Relaxed structures: GaAs0.125P0.875/In0.25Ga0.75As0.8125P0.1875 on GaAs(001)

Each layer is strained to the substrate's lattice, and an alloy is one quasirandom cell.

A superlattice of the two layers (As23Ga41In7P25), relaxed in r2SCAN:
96
Lattice="7.9917 0 0 0 7.9917 0 0 0 33.2283" pbc="T T T"
Ga 7.908 0.013 0.575
Ga 7.961 3.988 0.625
Ga 4.007 4.013 0.732
Ga 4.068 7.977 0.685
As 1.963 7.99 1.946
P 1.962 4.003 1.968
P 6.015 4.019 2.009
P 6.02 7.971 2.013
Ga 1.941 2.041 3.299
Ga 6.045 2.002 3.288
Ga 1.973 5.956 3.331
Ga 6.01 5.991 3.344
As 3.995 2.004 4.633
P 3.989 5.989 4.632
P 7.988 2.006 4.652
P 0 5.989 4.662
Ga 0.003 0 5.957
Ga 3.997 4.042 5.992
Ga 7.988 3.998 5.969
Ga 3.99 7.948 5.984
P 1.99 4.003 7.285
P 6 4.005 7.279
P 1.989 7.987 7.283
P 6.001 7.985 7.277
Ga 1.995 1.999 8.587
Ga 5.998 2.004 8.578
Ga 1.988 5.995 8.597
Ga 6.006 5.99 8.589
P 4.001 2.004 9.876
P 7.989 2.005 9.905
P 4.002 5.99 9.881
P 7.989 5.989 9.91
Ga 4.035 0.004 11.168
Ga 0.002 4.002 11.234
Ga 3.999 3.994 11.193
Ga 7.958 7.988 11.201
P 5.978 0 12.514
P 2.023 4.002 12.532
P 5.975 3.997 12.517
As 2.021 7.989 12.552
Ga 6.001 1.998 13.819
Ga 5.963 5.995 13.826
Ga 1.997 2.054 13.883
Ga 2.046 5.941 13.909
P 7.975 2.015 15.111
P 7.967 5.977 15.071
As 4.021 2.004 15.289
P 4.044 5.985 15.263
In 7.91 4.017 16.632
In 7.977 7.971 16.585
Ga 4.077 4.049 16.658
Ga 4.025 7.936 16.651
As 2.09 4.087 18.033
As 2.076 7.896 18.099
As 5.929 0.006 18.176
P 5.895 3.999 18.16
Ga 5.977 2.062 19.547
Ga 5.955 5.94 19.515
In 1.993 2.029 19.573
Ga 2.04 5.955 19.552
As 7.981 5.89 20.886
P 7.875 2.114 20.952
As 4.011 5.976 21.002
As 4.09 2.006 21.075
In 7.97 0.029 22.372
Ga 4.053 4.004 22.449
Ga 7.925 3.973 22.409
Ga 4.02 7.974 22.413
As 2.006 3.985 23.79
P 5.981 4 23.814
As 2.096 0.004 23.885
As 5.897 7.985 23.91
Ga 5.943 2.064 25.211
Ga 5.951 5.924 25.202
Ga 2.053 5.959 25.245
Ga 2.055 2.026 25.259
As 7.98 2.018 26.534
As 7.975 5.969 26.51
As 4.017 2.034 26.743
As 4.033 5.953 26.726
Ga 4.038 7.985 28.124
In 7.955 7.975 28.107
Ga 4.054 3.998 28.213
In 7.934 4.009 28.169
As 2.08 4.072 29.615
As 2.088 7.907 29.572
As 5.908 0.014 29.69
P 5.91 3.982 29.683
Ga 5.948 5.939 31.021
In 1.974 1.982 31.117
Ga 5.989 2.055 31.082
Ga 2.037 6 31.066
As 7.971 5.983 32.402
P 7.87 2.013 32.519
As 4.011 5.981 32.506
As 4.091 2.013 32.59
